Relaxed crystal structures

RbSrCl3 (Pm-3m), relaxed in r2SCAN0:
{"group": "Pm-3m", "cell": {"a": 5.639}, "sites": [["Rb", "1a", 0, 0, 0], ["Sr", "1b", 0.5, 0.5, 0.5], ["Cl", "3c", 0, 0.5, 0.5]]}

CsSrCl3 (Pm-3m), relaxed in r2SCAN0:
{"group": "Pm-3m", "cell": {"a": 5.66}, "sites": [["Cs", "1a", 0, 0, 0], ["Sr", "1b", 0.5, 0.5, 0.5], ["Cl", "3c", 0, 0.5, 0.5]]}

CsCaCl3 (Pm-3m), relaxed in r2SCAN0:
{"group": "Pm-3m", "cell": {"a": 5.408}, "sites": [["Cs", "1a", 0, 0, 0], ["Ca", "1b", 0.5, 0.5, 0.5], ["Cl", "3c", 0, 0.5, 0.5]]}

CsMgCl3 (Pm-3m), relaxed in r2SCAN0:
{"group": "Pm-3m", "cell": {"a": 5.061}, "sites": [["Cs", "1a", 0, 0, 0], ["Mg", "1b", 0.5, 0.5, 0.5], ["Cl", "3c", 0, 0.5, 0.5]]}

CsCaBr3 (Pm-3m), relaxed in r2SCAN0:
{"group": "Pm-3m", "cell": {"a": 5.702}, "sites": [["Cs", "1a", 0, 0, 0], ["Ca", "1b", 0.5, 0.5, 0.5], ["Br", "3c", 0, 0.5, 0.5]]}

CsBaCl3 (Pm-3m), relaxed in r2SCAN0:
{"group": "Pm-3m", "cell": {"a": 5.982}, "sites": [["Cs", "1a", 0, 0, 0], ["Ba", "1b", 0.5, 0.5, 0.5], ["Cl", "3c", 0, 0.5, 0.5]]}
